Relaxed crystal structures

Li2Hf3N4 (R-3m), relaxed in r2SCAN:
{"group": "R-3m", "cell": {"a": 3.218, "c": 32.009}, "sites": [["Hf", "3a", 0, 0, 0], ["Hf", "6c", 0, 0, 0.415], ["Li", "6c", 0, 0, 0.1868], ["N", "6c", 0, 0, 0.1195], ["N", "6c", 0, 0, 0.2917]]}

Li2Hf3N4 (R-3m), relaxed in PBEsol:
{"group": "R-3m", "cell": {"a": 3.199, "c": 31.945}, "sites": [["Hf", "3a", 0, 0, 0], ["Hf", "6c", 0, 0, 0.4148], ["Li", "6c", 0, 0, 0.1871], ["N", "6c", 0, 0, 0.1194], ["N", "6c", 0, 0, 0.2921]]}

Na2Hf3N4 (R-3m), relaxed in r2SCAN:
{"group": "R-3m", "cell": {"a": 3.229, "c": 42.643}, "sites": [["Hf", "3a", 0, 0, 0], ["Hf", "6c", 0, 0, 0.397], ["Na", "6c", 0, 0, 0.206], ["N", "6c", 0, 0, 0.0874], ["N", "6c", 0, 0, 0.303]]}

Li2Hf3N4 (P63mc), relaxed in r2SCAN:
{"group": "P6_3mc", "cell": {"a": 3.207, "c": 21.703}, "sites": [["Hf", "2b", "1/3", "2/3", 0.5563], ["Hf", "2b", "1/3", "2/3", 0.1754], ["Hf", "2b", "1/3", "2/3", 0.3061], ["Li", "2b", "1/3", "2/3", 0.9018], ["Li", "2a", 0, 0, 0.4615], ["N", "2b", "1/3", "2/3", -0.0004], ["N", "2a", 0, 0, 0.1161], ["N", "2b", "1/3", "2/3", 0.7421], ["N", "2a", 0, 0, 0.3601]]}

LiMgHf3N4 (R3m), relaxed in r2SCAN:
{"group": "R3m", "cell": {"a": 3.238, "c": 32.836}, "sites": [["Hf", "3a", 0, 0, 0], ["Hf", "3a", 0, 0, 0.4102], ["Hf", "3a", 0, 0, 0.5884], ["Li", "3a", 0, 0, 0.1972], ["Mg", "3a", 0, 0, 0.8146], ["N", "3a", 0, 0, 0.1206], ["N", "3a", 0, 0, 0.8808], ["N", "3a", 0, 0, 0.2932], ["N", "3a", 0, 0, 0.7061]]}

Li2Hf3N4 (Immm), relaxed in r2SCAN:
{"group": "Immm", "cell": {"a": 3.153, "b": 15.971, "c": 4.32}, "sites": [["Hf", "2a", 0, 0, 0], ["Hf", "4g", 0, 0.1937, 0], ["Li", "4g", 0, 0.3871, 0], ["N", "4h", 0, 0.2084, 0.5], ["N", "4h", 0, 0.404, 0.5]]}
